Relaxed structures from a DFT study of interstitial H in amorphous In-Ga oxide (In:Ga = 1:5)

They can include metastable forms and reference structures, such as a clean host or a free molecule. Learned potentials proposed many of the starting structures, and made any amorphous part.

A periodic cell (Ga60HIn12O108, charge -1), relaxed in r2SCAN:
181
Lattice="12.9709 0 0 0 12.9709 0 0 0 12.9709" pbc="T T T"
O 8.399 0.279 0.041
O 5.838 1.803 0.076
O 5.831 10.98 0.089
O 7.51 8.24 0.154
O 9.209 10.677 0.216
Ga 6.532 12.86 0.192
Ga 0.186 3.037 0.293
O 6.176 5.282 0.282
O 12.83 6.21 0.272
Ga 11.874 7.774 0.302
O 12.812 9.358 0.313
Ga 3.996 1.298 0.366
O 2.442 7.537 0.388
Ga 4.604 6.274 0.493
Ga 9.056 1.967 0.596
O 0.13 11.837 0.552
O 1.632 4.159 0.662
O 10.221 5.448 0.673
O 2.954 12.851 0.729
Ga 1.207 0.326 0.791
O 7.972 3.366 1.093
In 5.89 3.544 1.536
O 11.941 3.66 1.54
Ga 5.036 10.993 1.744
O 0.452 1.651 1.823
O 3.862 2.336 1.93
O 4.086 4.98 1.942
Ga 11.933 5.512 1.877
Ga 0.072 10.476 1.921
O 5.58 12.783 1.875
O 4.99 7.467 2.006
Ga 9.602 10.684 2.005
O 11.363 7.497 2.087
O 9.908 1.772 2.239
Ga 2.68 3.771 2.154
In 8.97 4.797 2.216
In 7.015 8.239 2.305
In 2.876 8.187 2.37
O 3.512 10.213 2.45
Ga 11.768 2.113 2.612
O 11.326 10.715 2.647
O 8.369 6.698 2.801
O 0.979 9.059 2.816
O 8.97 9.182 2.817
O 6.32 10.181 2.823
H 6.279 5.329 2.922
O 0.474 6.065 2.974
O 1.022 11.743 3.042
O 8.732 12.038 2.974
O 6.235 2.539 3.337
O 11.504 0.414 3.496
In 4.907 0.971 3.507
O 10.725 5.337 3.453
Ga 4.927 6.101 3.49
Ga 9.92 7.632 3.509
Ga 12.831 7.756 3.551
Ga 9.672 0.509 3.735
O 3.174 6.777 3.849
Ga 2.576 11.09 3.799
O 2.068 3.927 3.913
Ga 7.292 11.279 3.918
O 8.207 4.443 4.202
Ga 0.132 12.908 4.172
O 12.063 2.863 4.314
O 3.585 12.516 4.326
Ga 1.664 5.754 4.484
O 6.365 7.495 4.518
O 11.378 8.441 4.455
O 1.32 1.231 4.571
Ga 7.34 2.961 4.699
In 10.995 10.447 4.739
O 6.361 12.691 4.701
Ga 7.668 6.146 4.794
O 8.714 1.641 4.852
Ga 11.285 4.407 4.907
O 3.932 2.074 5.078
Ga 0.827 2.953 5.095
O 5.054 5.15 5.157
O 0.808 7.291 5.166
O 9.214 7.126 5.256
O 7.835 10.283 5.36
O 2.191 10.345 5.459
O 12.454 11.781 5.521
Ga 3.878 3.797 5.587
O 0.021 4.793 5.644
O 9.801 12.291 5.561
Ga 2.857 0.672 5.683
O 2.58 5.15 6.156
In 6.674 8.779 6.263
Ga 8.037 0.953 6.427
O 6.712 2.311 6.365
O 5.204 10.355 6.418
Ga 5.727 12.128 6.351
O 10.366 4.261 6.549
O 7.761 5.576 6.624
Ga 1.394 8.248 6.564
O 10.288 9.869 6.606
O 3.221 8.193 6.726
O 1.557 2.632 6.836
Ga 3.488 10.013 6.809
O 1.67 12.8 6.777
Ga 9.561 6.109 6.863
In 4.218 6.352 6.894
O 0.007 9.426 6.861
Ga 8.753 10.965 6.916
Ga 0.851 11.138 6.855
Ga 11.14 12.649 6.862
O 4.288 0.049 7.024
O 11.673 1.467 7.022
O 11.325 6.797 7.021
Ga 12.829 5.771 7.217
O 7.361 12.421 7.244
Ga 11.379 8.603 7.33
O 4.376 3.746 7.438
Ga 10.49 2.74 7.624
O 5.84 7.422 7.602
O 9.03 1.549 7.869
In 0.604 1.09 8.036
Ga 5.889 2.877 7.959
O 0.92 7.107 7.994
O 7.765 9.747 7.961
O 2.216 10.409 8.085
O 12.534 12.024 8.061
In 2.303 4.093 8.164
O 9.897 11.959 8.243
O 0.083 4.578 8.595
In 7.157 6.134 8.574
O 9.166 6.727 8.648
Ga 3.964 0.225 8.844
O 7.161 3.975 8.788
O 3.341 5.856 8.809
O 5.259 1.559 9.156
O 11.159 8.822 9.175
O 2.317 0.845 9.336
Ga 8.901 0.28 9.373
O 10.328 3.158 9.441
In 11.528 10.896 9.442
Ga 2.051 6.949 9.474
Ga 7.683 10.085 9.725
O 4.026 11.559 9.704
O 12.881 1.78 9.86
Ga 8.498 3.25 9.853
Ga 2.423 10.458 9.971
Ga 10.133 7.505 10.105
O 2.236 3.593 10.178
O 2.585 8.508 10.236
O 7.774 1.619 10.314
Ga 12.638 5.078 10.329
O 8.316 11.702 10.4
O 0.629 10.776 10.467
O 10.304 0.47 10.641
O 10.961 5.841 10.642
O 6.632 6.525 10.58
O 8.579 8.71 10.646
O 6.089 9.714 10.599
Ga 1.682 1.862 10.747
Ga 11.304 2.091 10.777
Ga 5.963 1.712 10.927
O 1.067 6.176 10.866
O 5.56 3.638 10.984
O 8.513 4.476 11.245
Ga 3.722 3.868 11.255
Ga 4.979 11.123 11.327
O 11.054 11.048 11.432
O 5.696 12.891 11.446
Ga 6.471 8.127 11.545
O 12.268 3.784 11.626
Ga 6.766 4.968 11.568
O 3.411 2.093 11.788
O 3.283 10.366 11.817
Ga 9.504 12.105 11.849
Ga 10.317 4.602 12.042
Ga 3.23 8.547 11.977
O 10.554 8.048 12.05
Ga 12.772 10.76 12.082
O 3.448 5.417 12.178
O 0.751 1.501 12.312
O 10.201 2.64 12.277
O 4.844 7.779 12.303
Ga 9.048 8.977 12.458
Ga 1.625 5.893 12.696

A periodic cell (Ga60HIn12O108, charge -1), relaxed in HSE06:
181
Lattice="12.9709 0 0 0 12.9709 0 0 0 12.9709" pbc="T T T"
O 8.389 0.286 0.038
O 5.827 1.81 0.081
O 7.503 8.255 0.15
O 5.821 11.005 0.09
O 9.233 10.68 0.216
Ga 6.521 12.875 0.194
Ga 0.189 3.038 0.296
O 6.177 5.254 0.272
O 12.832 6.216 0.283
Ga 11.855 7.764 0.31
O 12.768 9.36 0.324
Ga 3.986 1.308 0.365
O 2.449 7.54 0.385
Ga 4.619 6.258 0.495
Ga 9.067 1.965 0.601
O 0.149 11.822 0.554
O 1.627 4.164 0.678
O 10.221 5.431 0.674
O 2.945 12.862 0.71
Ga 1.2 0.327 0.77
O 7.986 3.35 1.139
In 5.901 3.528 1.533
O 11.945 3.648 1.54
Ga 5.044 10.998 1.749
O 0.442 1.635 1.812
O 3.852 2.329 1.934
O 4.11 4.961 1.942
Ga 11.929 5.498 1.88
Ga 0.062 10.473 1.928
O 5.569 12.79 1.878
O 4.995 7.463 1.999
Ga 9.605 10.684 2.009
O 11.351 7.48 2.091
O 9.933 1.726 2.223
Ga 2.69 3.773 2.158
In 8.968 4.813 2.219
In 7.015 8.234 2.305
In 2.882 8.195 2.357
O 3.527 10.211 2.468
Ga 11.777 2.106 2.618
O 11.322 10.728 2.663
O 8.37 6.705 2.793
O 0.979 9.046 2.791
O 8.968 9.177 2.796
O 6.332 10.179 2.809
H 6.29 5.351 2.929
O 0.454 6.057 2.987
O 8.733 12.027 2.984
O 1.012 11.723 3.064
O 6.21 2.543 3.343
O 10.72 5.295 3.441
O 11.51 0.426 3.534
In 4.896 0.973 3.509
Ga 4.922 6.096 3.484
Ga 9.92 7.647 3.498
Ga 12.833 7.753 3.544
Ga 9.678 0.495 3.733
O 3.164 6.771 3.812
Ga 2.577 11.092 3.803
O 2.07 3.931 3.912
Ga 7.29 11.271 3.921
O 8.184 4.444 4.194
Ga 0.139 12.906 4.184
O 12.084 2.869 4.313
O 3.573 12.527 4.319
O 11.385 8.461 4.431
Ga 1.662 5.757 4.48
O 6.391 7.509 4.532
O 1.319 1.229 4.588
Ga 7.341 2.952 4.685
O 6.336 12.67 4.69
O 8.696 1.617 4.838
Ga 7.681 6.153 4.794
In 11.025 10.452 4.755
Ga 11.298 4.405 4.904
O 3.924 2.08 5.086
Ga 0.839 2.957 5.096
O 5.03 5.173 5.163
O 9.252 7.093 5.231
O 0.818 7.302 5.153
O 7.821 10.279 5.365
O 2.196 10.356 5.466
O 12.465 11.783 5.538
Ga 3.877 3.805 5.59
O 0.021 4.806 5.647
O 9.816 12.273 5.566
Ga 2.859 0.668 5.686
O 2.577 5.151 6.154
In 6.655 8.787 6.27
Ga 5.728 12.122 6.349
Ga 8.035 0.961 6.43
O 6.722 2.323 6.365
O 5.198 10.354 6.432
O 10.379 4.258 6.547
O 7.782 5.598 6.626
Ga 1.39 8.247 6.56
O 10.288 9.856 6.6
O 3.216 8.192 6.713
O 1.537 2.647 6.847
Ga 3.483 10.008 6.81
O 1.673 12.808 6.791
Ga 9.576 6.113 6.86
In 4.206 6.358 6.897
O 0.013 9.43 6.868
Ga 8.759 10.961 6.907
Ga 0.86 11.143 6.869
Ga 11.143 12.643 6.872
O 4.29 0.039 7.025
O 11.673 1.458 7.039
O 11.331 6.807 7.034
Ga 12.827 5.773 7.22
O 7.366 12.422 7.221
Ga 11.386 8.61 7.342
O 4.373 3.751 7.435
Ga 10.492 2.738 7.621
O 5.843 7.404 7.59
O 9.039 1.543 7.861
In 0.603 1.096 8.038
Ga 5.886 2.885 7.955
O 0.919 7.112 7.989
O 7.758 9.758 7.96
O 2.224 10.408 8.092
O 12.536 12.019 8.071
In 2.303 4.096 8.159
O 9.904 11.953 8.245
O 0.091 4.601 8.606
In 7.172 6.143 8.565
O 9.173 6.735 8.648
Ga 3.954 0.226 8.84
O 7.158 3.985 8.783
O 3.322 5.861 8.794
O 5.251 1.563 9.144
O 11.161 8.832 9.182
O 2.313 0.856 9.335
Ga 8.912 0.28 9.368
O 10.319 3.154 9.434
In 11.541 10.895 9.449
Ga 2.036 6.945 9.473
Ga 7.685 10.089 9.723
O 4.012 11.572 9.718
Ga 8.492 3.251 9.847
O 12.877 1.781 9.858
Ga 2.423 10.448 9.98
Ga 10.132 7.512 10.109
O 2.252 3.59 10.163
O 2.582 8.497 10.237
O 7.765 1.62 10.288
Ga 12.631 5.084 10.338
O 8.32 11.707 10.394
O 0.631 10.757 10.483
O 10.291 0.484 10.648
O 10.955 5.843 10.648
O 6.651 6.527 10.573
O 8.583 8.722 10.646
O 6.097 9.721 10.607
Ga 1.679 1.872 10.741
Ga 11.3 2.098 10.773
Ga 5.962 1.71 10.907
O 1.068 6.17 10.873
O 5.554 3.633 10.977
O 8.503 4.461 11.247
Ga 3.72 3.868 11.256
Ga 4.977 11.13 11.328
O 11.062 11.078 11.422
O 5.688 12.905 11.45
Ga 6.473 8.127 11.541
O 12.264 3.784 11.624
Ga 6.76 4.965 11.552
O 3.396 2.108 11.798
O 3.298 10.344 11.809
Ga 9.497 12.112 11.845
Ga 10.31 4.598 12.041
Ga 3.244 8.528 11.967
O 10.539 8.044 12.057
Ga 12.763 10.752 12.089
O 3.444 5.406 12.193
O 0.748 1.512 12.305
O 10.197 2.644 12.273
O 4.85 7.751 12.288
Ga 9.042 8.986 12.457
Ga 1.624 5.896 12.706

A periodic cell (Ga60HIn12O108, charge +1), relaxed in r2SCAN:
181
Lattice="12.9709 0 0 0 12.9709 0 0 0 12.9709" pbc="T T T"
O 8.409 0.266 0.045
O 5.843 1.745 0.048
O 5.839 10.941 0.096
O 7.658 8.138 0.158
Ga 6.541 12.822 0.182
Ga 0.244 3.057 0.323
O 12.866 6.223 0.311
Ga 11.877 7.758 0.307
O 12.774 9.362 0.342
O 9.141 10.675 0.261
Ga 3.986 1.242 0.352
O 6.304 5.299 0.36
H 7.963 7.252 0.438
O 2.494 7.55 0.377
Ga 4.719 6.275 0.538
Ga 9.088 1.956 0.55
O 10.215 5.441 0.638
O 0.079 11.849 0.564
O 1.692 4.196 0.735
O 2.931 12.812 0.739
Ga 1.189 0.321 0.787
O 7.989 3.344 1.025
In 5.925 3.409 1.462
O 11.953 3.667 1.528
Ga 4.98 11.007 1.724
O 0.464 1.655 1.826
O 5.534 12.783 1.846
O 3.877 2.329 1.888
Ga 11.888 5.503 1.868
Ga 0.018 10.497 1.94
O 4.316 4.942 2.099
O 5.046 7.426 2.092
O 11.308 7.481 2.076
Ga 9.54 10.687 2.053
O 9.93 1.797 2.191
Ga 2.777 3.792 2.195
In 8.927 4.802 2.17
In 2.749 8.255 2.327
O 8.35 6.766 2.54
O 3.466 10.221 2.458
Ga 11.787 2.122 2.601
In 6.971 8.322 2.599
O 11.274 10.712 2.669
O 0.876 9.056 2.845
O 6.255 10.251 2.874
O 0.365 6.026 3.042
O 8.931 9.232 2.971
O 8.704 12.077 3
O 0.97 11.734 3.085
O 6.264 2.438 3.262
O 11.474 0.443 3.517
In 4.879 0.949 3.509
O 10.623 5.291 3.456
Ga 9.845 7.564 3.486
Ga 4.727 6.231 3.566
Ga 12.763 7.726 3.584
Ga 9.642 0.589 3.679
O 3.007 6.835 3.79
Ga 2.542 11.108 3.829
O 2.125 3.952 3.938
O 7.77 4.547 3.97
Ga 7.261 11.343 3.958
Ga 0.091 12.921 4.212
O 12.115 2.891 4.29
O 3.576 12.508 4.354
Ga 1.577 5.746 4.527
O 11.288 8.343 4.48
O 1.323 1.224 4.561
O 6.299 7.478 4.55
Ga 7.287 2.941 4.666
In 11.008 10.362 4.73
O 6.361 12.751 4.746
O 8.759 1.77 4.802
Ga 11.324 4.414 4.894
O 5.106 5.156 5.017
Ga 7.492 6.069 4.974
O 3.94 2.091 5.068
Ga 0.86 2.941 5.092
O 9.095 7.021 5.213
O 0.755 7.295 5.215
O 7.766 10.31 5.386
Ga 3.891 3.829 5.541
O 2.152 10.332 5.477
O 12.341 11.799 5.54
Ga 2.85 0.693 5.704
O 0.052 4.798 5.666
O 9.627 12.454 5.698
O 2.634 5.195 6.143
O 6.748 2.269 6.339
In 6.623 8.849 6.346
Ga 8.152 0.903 6.362
Ga 5.724 12.194 6.405
O 10.379 4.257 6.52
O 5.176 10.415 6.484
Ga 1.394 8.301 6.559
O 10.231 9.884 6.569
O 7.777 5.408 6.677
O 3.237 8.219 6.719
O 1.623 12.791 6.748
O 1.615 2.625 6.825
Ga 9.566 6.063 6.847
O 12.921 9.441 6.812
Ga 3.455 10.056 6.836
Ga 8.718 11.009 6.925
Ga 0.794 11.146 6.88
Ga 11.101 12.671 6.887
O 4.252 0.088 7.042
O 11.688 1.48 7.019
In 4.193 6.371 6.985
O 11.305 6.803 7.015
Ga 12.846 5.823 7.226
Ga 11.333 8.619 7.313
O 7.343 12.461 7.305
O 4.454 3.83 7.384
Ga 10.494 2.743 7.618
O 5.899 7.352 7.575
O 9.041 1.556 7.868
Ga 5.917 2.849 7.913
In 0.603 1.095 8.035
O 0.925 7.167 8.01
O 7.762 9.757 7.976
O 2.156 10.39 8.103
O 12.509 12.036 8.087
In 2.341 4.078 8.173
O 9.887 11.934 8.28
O 0.154 4.615 8.588
In 7.172 6.048 8.601
O 9.155 6.706 8.63
O 7.15 3.922 8.834
Ga 3.958 0.238 8.868
O 3.333 5.855 8.851
O 5.249 1.584 9.157
O 11.107 8.831 9.155
O 2.314 0.873 9.326
Ga 8.891 0.275 9.361
O 10.353 3.151 9.44
Ga 2.042 6.968 9.49
In 11.501 10.908 9.467
Ga 7.662 10.125 9.724
O 3.99 11.56 9.711
O 12.904 1.811 9.859
Ga 8.525 3.219 9.86
Ga 2.398 10.452 9.991
Ga 10.175 7.444 10.061
O 2.27 3.616 10.206
O 2.65 8.507 10.241
O 7.795 1.595 10.339
Ga 12.707 5.059 10.336
O 8.303 11.707 10.425
O 0.597 10.76 10.493
O 10.334 0.433 10.627
O 11.015 5.818 10.604
O 6.629 6.468 10.593
O 6.064 9.708 10.579
O 8.502 8.702 10.665
Ga 1.699 1.877 10.751
Ga 11.325 2.066 10.764
Ga 5.975 1.691 10.917
O 1.115 6.177 10.905
O 5.588 3.623 11.067
O 8.558 4.482 11.225
Ga 3.749 3.861 11.299
Ga 4.962 11.119 11.326
Ga 6.511 8.109 11.435
O 5.708 12.857 11.43
O 10.983 10.96 11.469
Ga 6.818 4.921 11.611
O 12.314 3.803 11.653
O 3.431 2.071 11.783
O 3.289 10.359 11.844
Ga 9.499 12.13 11.852
Ga 10.378 4.581 12.015
O 10.579 8.007 12
Ga 3.319 8.539 11.972
Ga 12.74 10.75 12.103
O 10.231 2.624 12.238
O 0.779 1.522 12.321
O 3.53 5.398 12.286
O 4.955 7.81 12.374
Ga 9.186 9.083 12.355
Ga 1.663 5.902 12.728

A periodic cell (Ga60HIn12O108, charge +1), relaxed in HSE06:
181
Lattice="12.9709 0 0 0 12.9709 0 0 0 12.9709" pbc="T T T"
O 8.398 0.273 0.039
O 5.828 1.749 0.046
O 7.66 8.15 0.131
O 5.831 10.966 0.098
Ga 6.53 12.834 0.181
Ga 3.974 1.243 0.348
Ga 0.235 3.057 0.31
O 6.287 5.252 0.341
O 12.87 6.231 0.324
Ga 11.869 7.755 0.314
O 9.176 10.674 0.265
O 2.505 7.548 0.379
O 12.746 9.367 0.353
Ga 4.727 6.254 0.529
H 7.946 7.283 0.467
Ga 9.099 1.956 0.552
O 10.213 5.424 0.64
O 0.088 11.841 0.57
O 1.682 4.189 0.725
O 2.916 12.814 0.706
Ga 1.181 0.325 0.763
O 8.002 3.323 1.084
In 5.93 3.384 1.455
O 11.957 3.652 1.521
Ga 4.991 11.01 1.732
O 0.471 1.647 1.817
O 5.522 12.79 1.849
O 3.86 2.306 1.893
Ga 11.875 5.487 1.865
Ga 0.004 10.498 1.947
O 4.294 4.904 2.062
O 5.084 7.37 2.115
O 11.294 7.468 2.076
Ga 9.537 10.681 2.065
O 9.968 1.742 2.163
Ga 2.753 3.759 2.182
In 8.915 4.822 2.176
In 2.734 8.264 2.317
O 8.345 6.78 2.52
O 3.482 10.21 2.474
Ga 11.805 2.115 2.604
In 6.959 8.315 2.686
O 11.268 10.719 2.689
O 0.867 9.045 2.824
O 6.267 10.254 2.871
O 8.925 9.228 2.975
O 8.707 12.068 3.013
O 0.333 6.012 3.052
O 0.961 11.712 3.109
O 6.224 2.461 3.277
O 10.621 5.245 3.436
In 4.871 0.952 3.513
Ga 4.665 6.15 3.508
Ga 9.847 7.576 3.473
O 11.484 0.456 3.553
Ga 12.762 7.717 3.575
Ga 9.651 0.583 3.665
O 2.978 6.813 3.732
Ga 2.545 11.107 3.832
O 2.111 3.95 3.924
O 7.76 4.557 3.976
Ga 7.261 11.346 3.968
Ga 0.098 12.915 4.226
O 12.137 2.897 4.289
O 3.565 12.518 4.345
Ga 1.562 5.739 4.519
O 11.298 8.354 4.462
O 1.323 1.216 4.579
O 6.372 7.532 4.628
Ga 7.289 2.941 4.655
In 11.051 10.355 4.745
O 6.335 12.741 4.74
O 8.741 1.752 4.775
Ga 11.336 4.413 4.887
O 5.1 5.171 4.987
Ga 7.512 6.08 4.985
O 3.928 2.098 5.076
Ga 0.875 2.939 5.089
O 9.151 6.969 5.184
O 0.771 7.306 5.195
O 7.751 10.324 5.402
Ga 3.911 3.835 5.55
O 2.159 10.344 5.484
O 12.344 11.803 5.558
Ga 2.854 0.685 5.706
O 0.054 4.814 5.667
O 9.626 12.468 5.723
O 2.651 5.198 6.126
O 6.767 2.284 6.339
Ga 8.168 0.908 6.359
In 6.613 8.865 6.378
Ga 5.729 12.194 6.41
O 10.399 4.257 6.519
Ga 1.392 8.304 6.547
O 5.172 10.42 6.511
O 10.235 9.884 6.559
O 7.798 5.433 6.687
O 3.232 8.224 6.701
O 1.599 2.644 6.836
Ga 9.587 6.063 6.846
O 12.926 9.448 6.808
Ga 3.453 10.056 6.839
O 1.625 12.799 6.761
Ga 8.725 11.018 6.92
Ga 0.802 11.151 6.899
Ga 11.103 12.672 6.901
O 4.251 0.08 7.043
O 11.693 1.475 7.037
In 4.182 6.389 6.99
O 11.313 6.818 7.027
Ga 12.845 5.83 7.226
Ga 11.339 8.631 7.321
O 7.347 12.473 7.295
O 4.465 3.844 7.38
Ga 10.502 2.744 7.618
O 5.893 7.34 7.584
O 9.053 1.558 7.864
Ga 5.924 2.858 7.909
In 0.606 1.101 8.037
O 0.927 7.175 7.998
O 7.764 9.773 7.981
O 2.163 10.389 8.11
O 12.513 12.032 8.098
In 2.34 4.087 8.162
O 9.897 11.931 8.289
O 0.159 4.642 8.595
In 7.187 6.061 8.598
O 9.164 6.717 8.629
O 7.151 3.936 8.831
O 3.308 5.862 8.832
Ga 3.948 0.238 8.865
O 5.242 1.586 9.143
O 11.117 8.844 9.158
O 2.308 0.871 9.331
Ga 8.9 0.277 9.359
O 10.347 3.155 9.434
Ga 2.023 6.967 9.489
In 11.512 10.909 9.474
Ga 7.673 10.127 9.73
O 3.982 11.567 9.721
O 12.899 1.818 9.852
Ga 8.522 3.22 9.852
Ga 2.401 10.444 10.001
Ga 10.174 7.46 10.062
O 2.288 3.606 10.18
O 2.646 8.494 10.246
O 7.787 1.597 10.313
Ga 12.69 5.069 10.339
O 8.308 11.712 10.424
O 0.604 10.747 10.509
O 10.32 0.451 10.634
O 11.002 5.826 10.611
O 6.644 6.471 10.59
O 6.083 9.709 10.596
Ga 1.691 1.884 10.744
O 8.526 8.714 10.657
Ga 11.321 2.074 10.758
Ga 5.976 1.687 10.895
O 1.108 6.172 10.907
O 5.577 3.613 11.05
O 8.544 4.464 11.231
Ga 3.743 3.859 11.295
Ga 4.965 11.122 11.326
Ga 6.516 8.103 11.443
O 5.699 12.868 11.43
O 10.996 10.995 11.461
O 12.303 3.807 11.645
Ga 6.804 4.913 11.589
O 3.403 2.088 11.8
O 3.307 10.336 11.834
Ga 9.496 12.138 11.851
Ga 10.365 4.58 12.013
O 10.584 8.018 12.003
Ga 3.33 8.521 11.965
Ga 12.736 10.747 12.111
O 10.226 2.63 12.232
O 0.758 1.526 12.307
O 3.522 5.395 12.279
O 4.96 7.79 12.377
Ga 9.185 9.084 12.357
Ga 1.66 5.901 12.73

A periodic cell (Ga60HIn12O108, charge +1), relaxed in r2SCAN:
181
Lattice="12.9709 0 0 0 12.9709 0 0 0 12.9709" pbc="T T T"
O 8.404 0.256 0.068
O 5.838 1.717 0.079
O 7.51 8.12 0.147
O 5.819 10.932 0.098
O 6.417 5.574 0.246
O 9.157 10.638 0.244
Ga 6.541 12.789 0.194
Ga 0.246 3.052 0.343
O 12.85 6.227 0.31
Ga 11.863 7.774 0.314
O 12.81 9.352 0.339
Ga 3.981 1.213 0.374
H 7.06 6.303 0.426
O 2.51 7.51 0.399
Ga 9.037 1.972 0.549
Ga 4.616 6.331 0.522
O 0.075 11.846 0.571
O 10.206 5.422 0.676
Ga 1.178 0.316 0.809
O 1.7 4.194 0.751
O 2.916 12.799 0.767
O 7.92 3.396 0.995
In 5.912 3.318 1.542
O 11.961 3.675 1.544
Ga 4.985 10.981 1.74
O 0.437 1.645 1.84
O 3.881 2.3 1.922
Ga 11.895 5.513 1.88
Ga 0.021 10.494 1.938
O 5.529 12.76 1.863
O 4.431 4.902 2.002
O 5.031 7.434 2.049
Ga 9.566 10.693 2.029
O 11.31 7.472 2.089
O 9.867 1.873 2.22
Ga 2.821 3.801 2.189
In 8.972 4.747 2.219
In 2.744 8.251 2.347
In 7.026 8.308 2.329
O 3.462 10.213 2.471
Ga 11.759 2.137 2.607
O 8.302 6.679 2.708
O 11.284 10.71 2.681
O 8.941 9.187 2.849
O 0.879 9.061 2.853
O 6.275 10.2 2.851
O 0.387 6.031 3.034
O 8.713 12.058 3.005
O 0.966 11.742 3.081
O 6.303 2.364 3.317
O 11.443 0.445 3.485
In 4.893 0.898 3.549
O 10.65 5.291 3.488
Ga 9.846 7.585 3.494
Ga 4.822 6.303 3.6
Ga 12.767 7.726 3.588
Ga 9.613 0.595 3.68
O 3.047 6.778 3.741
Ga 2.527 11.103 3.832
O 2.155 3.947 3.929
Ga 7.267 11.292 3.946
O 7.829 4.482 4.004
Ga 0.072 12.938 4.186
O 12.117 2.877 4.303
O 3.568 12.487 4.38
Ga 1.599 5.743 4.518
O 6.278 7.442 4.48
O 11.297 8.366 4.476
O 1.319 1.216 4.571
Ga 7.287 2.925 4.732
O 6.366 12.694 4.749
O 8.762 1.748 4.847
In 11.029 10.38 4.751
Ga 11.337 4.402 4.918
Ga 7.571 6.1 4.867
O 5.113 5.093 4.961
O 3.942 2.071 5.082
Ga 0.87 2.936 5.093
O 9.114 7.093 5.244
O 0.788 7.301 5.191
O 7.82 10.273 5.367
Ga 3.886 3.821 5.518
O 2.15 10.323 5.478
O 12.359 11.821 5.536
Ga 2.85 0.685 5.72
O 0.072 4.792 5.666
O 9.637 12.434 5.718
O 2.639 5.192 6.137
In 6.645 8.824 6.284
Ga 8.169 0.878 6.401
O 6.751 2.244 6.39
Ga 5.731 12.169 6.418
O 10.394 4.255 6.541
O 5.188 10.39 6.459
O 7.788 5.433 6.624
Ga 1.395 8.294 6.559
O 10.263 9.893 6.594
O 3.236 8.2 6.703
O 1.613 2.621 6.833
Ga 9.575 6.077 6.844
O 12.928 9.439 6.809
Ga 3.47 10.033 6.824
O 1.643 12.789 6.777
Ga 8.73 10.986 6.94
Ga 0.81 11.143 6.875
Ga 11.107 12.662 6.904
O 11.689 1.474 7.032
In 4.192 6.353 6.989
O 11.323 6.8 6.992
O 4.277 0.09 7.059
Ga 12.846 5.803 7.234
Ga 11.348 8.609 7.331
O 7.351 12.433 7.315
O 4.452 3.84 7.375
O 5.886 7.366 7.527
Ga 10.503 2.739 7.636
O 9.041 1.56 7.904
Ga 5.906 2.865 7.937
In 0.599 1.087 8.049
O 0.922 7.154 8.003
O 7.766 9.732 7.971
O 2.173 10.378 8.092
O 12.519 12.025 8.084
In 2.343 4.07 8.176
O 9.895 11.936 8.302
In 7.187 6.096 8.541
O 0.144 4.604 8.602
O 9.177 6.71 8.625
Ga 3.962 0.247 8.878
O 7.119 3.963 8.874
O 3.323 5.849 8.856
O 5.222 1.625 9.2
O 11.13 8.822 9.17
O 2.309 0.861 9.339
Ga 8.898 0.267 9.397
O 10.36 3.162 9.453
Ga 2.028 6.959 9.491
In 11.512 10.899 9.471
Ga 7.686 10.094 9.73
O 3.996 11.565 9.707
Ga 8.529 3.224 9.849
O 12.892 1.795 9.878
Ga 2.398 10.466 9.977
Ga 10.141 7.485 10.1
O 2.274 3.592 10.208
O 2.591 8.512 10.242
Ga 12.677 5.06 10.345
O 7.784 1.613 10.351
O 8.305 11.694 10.435
O 6.584 6.529 10.514
O 0.61 10.775 10.487
O 11.002 5.841 10.635
O 6.071 9.717 10.571
O 10.311 0.453 10.669
O 8.532 8.679 10.664
Ga 1.687 1.861 10.76
Ga 11.314 2.072 10.792
Ga 5.978 1.685 10.95
O 1.109 6.156 10.907
O 5.586 3.633 11.182
O 8.559 4.505 11.206
Ga 3.731 3.834 11.318
Ga 4.966 11.11 11.316
O 5.712 12.851 11.439
Ga 6.816 4.971 11.453
Ga 6.483 8.136 11.485
O 11.03 11.005 11.466
O 12.302 3.797 11.666
O 3.432 2.05 11.805
O 3.273 10.372 11.83
Ga 9.504 12.081 11.87
Ga 10.364 4.603 12.032
O 10.547 8.027 12.048
Ga 3.256 8.557 11.965
Ga 12.758 10.751 12.102
O 0.784 1.524 12.341
O 10.2 2.65 12.262
O 3.523 5.377 12.281
O 4.873 7.804 12.315
Ga 9.04 8.943 12.47
Ga 1.638 5.889 12.73
